Relaxed structures from a DFT study of Si on N's site in TiN (Fm-3m)

They can include metastable forms and reference structures, such as a clean host or a free molecule. Learned potentials proposed many of the starting structures, and made any amorphous part.

A periodic cell (N63SiTi64), relaxed in PBEsol:
128
Lattice="0 8.4076 8.4076 8.4076 0 8.4076 8.4076 8.4076 0" pbc="T T T"
Si 2.102 2.101 2.1
N 4.224 4.223 2.1
N 6.305 6.305 2.101
N 8.387 8.386 2.101
N 4.224 2.101 4.223
N 2.101 4.223 4.222
Ti 4.207 4.206 4.208
N 6.308 4.204 4.204
N 4.205 6.308 4.204
Ti 6.302 6.304 4.203
N 8.405 6.302 4.204
N 6.302 8.405 4.204
Ti 8.404 8.403 4.209
N 10.509 8.386 4.222
N 8.387 10.508 4.222
Ti 10.512 10.509 4.376
N 6.305 2.101 6.304
N 4.205 4.204 6.307
Ti 6.308 4.207 6.303
N 8.406 4.204 6.302
N 2.101 6.305 6.304
Ti 4.207 6.305 6.307
N 6.305 6.305 6.304
Ti 8.403 6.305 6.307
N 10.509 6.305 6.305
N 4.205 8.405 6.302
Ti 6.309 8.402 6.302
N 8.406 8.405 6.307
Ti 10.506 8.4 6.315
N 12.613 8.405 6.307
N 6.305 10.509 6.305
Ti 8.401 10.508 6.319
Ti 12.618 10.508 6.319
N 8.406 12.612 6.307
Ti 10.506 12.617 6.316
N 10.509 10.509 6.373
N 8.387 2.101 8.387
N 6.302 4.205 8.405
Ti 8.404 4.206 8.4
N 10.509 4.223 8.387
N 4.205 6.302 8.405
Ti 6.302 6.304 8.405
N 8.406 6.308 8.405
Ti 10.512 6.318 8.403
N 12.613 6.307 8.405
Ti 14.71 6.304 8.405
N 2.101 8.386 8.386
Ti 4.207 8.403 8.401
N 6.308 8.405 8.405
Ti 8.408 8.408 8.405
N 10.509 8.414 8.414
Ti 12.61 8.408 8.406
N 14.71 8.405 8.405
N 4.223 10.508 8.387
Ti 6.316 10.509 8.402
N 8.415 10.509 8.413
Ti 10.512 10.509 8.404
N 12.604 10.508 8.414
Ti 14.697 10.509 8.402
N 6.308 12.612 8.405
Ti 8.409 12.609 8.406
N 10.509 12.603 8.414
Ti 12.609 12.609 8.405
N 8.405 14.71 8.405
Ti 10.512 14.699 8.403
N 8.387 4.223 10.508
Ti 10.505 4.377 10.511
N 6.305 6.305 10.508
Ti 8.401 6.319 10.506
Ti 12.617 6.318 10.506
N 10.509 6.374 10.508
N 4.223 8.387 10.508
Ti 6.321 8.401 10.51
N 8.415 8.414 10.508
Ti 10.506 8.403 10.51
N 12.604 8.414 10.508
Ti 14.702 8.4 10.51
Ti 4.378 10.508 10.506
N 6.375 10.509 10.508
Ti 8.404 10.508 10.506
N 10.509 10.509 10.508
Ti 12.614 10.508 10.506
N 14.644 10.508 10.508
Ti 16.641 10.508 10.506
Ti 6.321 12.617 10.51
N 8.415 12.603 10.508
Ti 10.506 12.614 10.51
N 12.604 12.603 10.508
Ti 14.703 12.616 10.51
N 10.509 14.643 10.508
Ti 8.401 14.699 10.506
Ti 12.617 14.7 10.506
Ti 10.506 16.64 10.511
N 8.405 6.307 12.612
Ti 10.512 6.318 12.614
N 6.308 8.405 12.612
Ti 8.409 8.408 12.611
N 10.509 8.414 12.603
Ti 12.609 8.408 12.611
Ti 6.316 10.509 12.614
N 8.415 10.508 12.603
Ti 10.512 10.509 12.612
N 12.604 10.508 12.603
Ti 14.697 10.509 12.614
Ti 8.408 12.609 12.611
N 10.509 12.603 12.603
Ti 12.61 12.609 12.611
N 14.71 12.612 12.612
Ti 16.811 12.614 12.616
Ti 10.512 14.698 12.614
N 12.613 14.71 12.612
Ti 14.71 14.712 12.611
Ti 12.614 16.811 12.616
N 10.509 10.508 14.643
Ti 6.308 8.402 14.71
N 8.406 8.405 14.709
Ti 10.506 8.4 14.697
Ti 8.401 10.508 14.701
Ti 12.618 10.508 14.7
Ti 10.506 12.617 14.697
N 12.613 12.612 14.709
Ti 14.716 12.615 14.71
Ti 12.615 14.713 14.714
N 14.713 14.712 14.712
Ti 16.811 14.713 14.714
Ti 10.513 10.508 16.64
Ti 8.404 8.404 16.808
Ti 12.614 12.614 16.808
